Relaxed structures: Pm-3m CoGa(111) on P63/mmc Tm(0001)

3 cells of CoGa(111) on 4 of Tm(0001), with [11-2] along [11-20]; the film is strained by +2.1% and +2.1% in the plane and −1.0% along its normal. The learned potential PET-MAD placed the film on the substrate, for up to three pairs of terminations. DFT then relaxed up to 6 Å on each side of the interface, with the rest of the substrate held and the rest of the film rigid, and the same atoms of each slab alone.

The interface (24 Co, 24 Ga and 20 Tm atoms), relaxed in r2SCAN+rVV10:
68
Lattice="7.0957 0 0 -3.5479 6.1451 0 0 0 38.4" pbc="T T F"
Tm 1.775 1.011 6.539
Tm 5.322 1.011 6.539
Tm 0.001 4.083 6.539
Tm 3.549 4.083 6.539
Tm 0 2.046 9.325
Tm 3.548 2.046 9.325
Tm -1.773 5.118 9.325
Tm 1.775 5.118 9.325
Tm 1.774 1.024 12.224
Tm 5.322 1.024 12.224
Tm 0 4.097 12.224
Tm 3.548 4.097 12.224
Tm -0.075 2.015 15.008
Tm 3.558 2.046 15.004
Tm 1.853 5.058 14.961
Tm -1.738 5.201 15.002
Tm 0.078 4.071 17.711
Tm 5.152 0.505 18.126
Tm 1.56 1.459 18.146
Tm 4.168 4.072 18.128
Co -1.014 2.143 19.625
Co 2.295 4.055 19.64
Co -1.021 5.957 19.628
Ga 3.636 2.003 20.235
Ga -3.463 6.101 20.257
Ga 0.089 4.051 20.461
Co 1.291 1.971 21.161
Co -2.317 4.052 21.158
Co 1.288 6.137 21.158
Ga -1.096 2.004 21.989
Ga 2.456 4.054 21.996
Ga -1.095 6.104 21.99
Co 3.637 2.006 22.787
Co 0.088 4.054 22.843
Co -3.459 6.104 22.791
Ga 1.275 2.002 23.584
Ga -2.281 4.055 23.583
Ga 1.273 6.108 23.582
Co -1.094 2.005 24.415
Co 2.458 4.058 24.416
Co -1.094 6.106 24.415
Ga 3.638 2.009 25.22
Ga 0.09 4.057 25.22
Ga -3.458 6.106 25.22
Co 1.273 2.009 26.03
Co -2.275 4.057 26.03
Co 1.273 6.106 26.03
Ga -1.093 2.009 26.821
Ga 2.455 4.057 26.821
Ga -1.093 6.106 26.821
Co 3.637 2.008 27.634
Co 0.089 4.056 27.634
Co -3.459 6.105 27.634
Ga 1.272 2.009 28.447
Ga -2.276 4.057 28.447
Ga 1.272 6.106 28.447
Co -1.094 2.008 29.196
Co 2.454 4.056 29.196
Co -1.094 6.105 29.196
Ga 3.638 2.009 30.169
Ga 0.09 4.057 30.169
Ga -3.458 6.105 30.169
Co 1.275 2.008 30.795
Co -2.273 4.056 30.795
Co 1.275 6.105 30.795
Ga -1.091 2.009 31.634
Ga 2.457 4.058 31.634
Ga -1.091 6.106 31.634

The strained slab of Pm-3m CoGa(111) alone (24 Co and 24 Ga atoms), relaxed in r2SCAN+rVV10:
48
Lattice="7.0957 0 0 -3.5479 6.1451 0 0 0 25.6" pbc="T T F"
Co -1.091 2.001 6.849
Co 2.457 4.049 6.849
Co -1.091 6.097 6.849
Ga 3.64 2.001 7.303
Ga 0.092 4.049 7.303
Ga -3.456 6.097 7.303
Co 1.275 2.001 8.234
Co -2.273 4.049 8.234
Co 1.275 6.098 8.234
Ga -1.09 2.001 9.098
Ga 2.458 4.05 9.098
Ga -1.09 6.098 9.098
Co 3.64 2.001 9.889
Co 0.092 4.049 9.889
Co -3.455 6.098 9.889
Ga 1.276 2.002 10.647
Ga -2.272 4.05 10.647
Ga 1.276 6.099 10.647
Co -1.09 2.002 11.506
Co 2.458 4.051 11.506
Co -1.09 6.099 11.506
Ga 3.641 2.004 12.294
Ga 0.094 4.052 12.294
Ga -3.454 6.1 12.294
Co 1.276 2.004 13.105
Co -2.272 4.052 13.105
Co 1.276 6.1 13.105
Ga -1.089 2.004 13.896
Ga 2.459 4.052 13.896
Ga -1.089 6.101 13.896
Co 3.641 2.003 14.708
Co 0.093 4.051 14.708
Co -3.455 6.099 14.708
Ga 1.275 2.004 15.521
Ga -2.272 4.052 15.521
Ga 1.275 6.1 15.521
Co -1.09 2.003 16.27
Co 2.458 4.051 16.27
Co -1.09 6.099 16.27
Ga 3.642 2.003 17.244
Ga 0.094 4.052 17.244
Ga -3.454 6.1 17.244
Co 1.279 2.003 17.869
Co -2.269 4.051 17.869
Co 1.278 6.1 17.869
Ga -1.087 2.004 18.708
Ga 2.46 4.052 18.708
Ga -1.087 6.101 18.708

The interface (24 Co, 24 Ga and 20 Tm atoms), relaxed in r2SCAN+rVV10:
68
Lattice="7.0957 0 0 -3.5479 6.1451 0 0 0 38.4" pbc="T T F"
Tm 1.775 1.011 6.558
Tm 5.322 1.011 6.558
Tm 0.001 4.083 6.558
Tm 3.549 4.083 6.558
Tm 0 2.046 9.344
Tm 3.548 2.046 9.344
Tm -1.773 5.118 9.344
Tm 1.775 5.118 9.344
Tm 1.774 1.024 12.243
Tm 5.322 1.024 12.243
Tm 0 4.097 12.243
Tm 3.548 4.097 12.243
Tm 3.624 1.962 14.996
Tm 0.049 2.138 15.001
Tm -1.87 5.099 15.009
Tm 1.781 5.114 15.083
Tm 1.796 1.014 17.632
Tm 5.913 1.004 18.103
Tm 3.277 3.604 18.09
Tm -0.253 4.586 18.108
Ga 3.897 1.026 19.817
Ga 0.741 2.826 19.816
Ga -2.795 5.328 19.819
Co -1.751 3.058 20.529
Co 1.796 5.108 20.504
Co 1.796 1.008 20.806
Ga 6.466 1.007 21.319
Ga 3.007 3.112 21.319
Ga -0.536 5.054 21.32
Co 4.163 1.005 22.237
Co 0.616 3.058 22.237
Co -2.937 5.105 22.239
Ga -1.752 3.056 22.982
Ga 1.797 5.104 22.978
Ga 1.797 1.006 23.092
Co -0.581 1.008 23.829
Co 2.985 3.066 23.828
Co -0.561 5.093 23.829
Ga 4.165 1.007 24.635
Ga 0.613 3.058 24.635
Ga -2.936 5.1 24.635
Co 1.797 1.007 25.453
Co -1.751 3.055 25.453
Co 1.797 5.103 25.453
Ga -0.568 1.007 26.263
Ga 2.979 3.055 26.263
Ga -0.568 5.103 26.263
Co 4.162 1.006 27.039
Co 0.614 3.054 27.039
Co -2.934 5.103 27.039
Ga 1.796 1.006 27.901
Ga -1.752 3.054 27.901
Ga 1.796 5.103 27.901
Co -0.57 1.005 28.651
Co 2.978 3.054 28.651
Co -0.57 5.102 28.651
Ga 4.16 1.005 29.429
Ga 0.612 3.054 29.429
Ga -2.936 5.102 29.429
Co 1.795 1.005 30.315
Co -1.753 3.053 30.315
Co 1.795 5.102 30.315
Ga -0.568 1.006 31.231
Ga 2.98 3.054 31.231
Ga -0.568 5.103 31.231
Co 4.164 1.005 31.66
Co 0.616 3.053 31.66
Co -2.932 5.102 31.66

The strained slab of Pm-3m CoGa(111) alone (24 Co and 24 Ga atoms), relaxed in r2SCAN+rVV10:
48
Lattice="7.0957 0 0 -3.5479 6.1451 0 0 0 25.6" pbc="T T F"
Ga 4.16 0.999 6.843
Ga 0.612 3.048 6.843
Ga -2.934 5.096 6.843
Co 1.794 0.997 7.744
Co -1.754 3.045 7.744
Co 1.794 5.094 7.744
Ga -0.57 0.999 8.29
Ga 2.978 3.047 8.29
Ga -0.57 5.096 8.29
Co 4.159 0.998 9.314
Co 0.612 3.046 9.314
Co -2.936 5.094 9.314
Ga 1.796 1 10.076
Ga -1.752 3.048 10.076
Ga 1.796 5.097 10.076
Co -0.569 1.001 10.882
Co 2.979 3.049 10.881
Co -0.569 5.098 10.882
Ga 4.162 1.002 11.687
Ga 0.614 3.05 11.687
Ga -2.934 5.099 11.687
Co 1.798 1.003 12.502
Co -1.75 3.052 12.502
Co 1.797 5.1 12.502
Ga -0.568 1.003 13.312
Ga 2.98 3.052 13.312
Ga -0.568 5.1 13.312
Co 4.162 1.003 14.088
Co 0.615 3.051 14.088
Co -2.933 5.099 14.088
Ga 1.797 1.003 14.95
Ga -1.751 3.051 14.95
Ga 1.796 5.1 14.95
Co -0.569 1.002 15.7
Co 2.979 3.05 15.7
Co -0.569 5.099 15.7
Ga 4.161 1.002 16.479
Ga 0.613 3.05 16.479
Ga -2.935 5.099 16.479
Co 1.795 1.002 17.364
Co -1.753 3.05 17.364
Co 1.795 5.098 17.364
Ga -0.567 1.003 18.281
Ga 2.981 3.051 18.281
Ga -0.567 5.099 18.281
Co 4.165 1.002 18.709
Co 0.617 3.05 18.709
Co -2.931 5.099 18.709
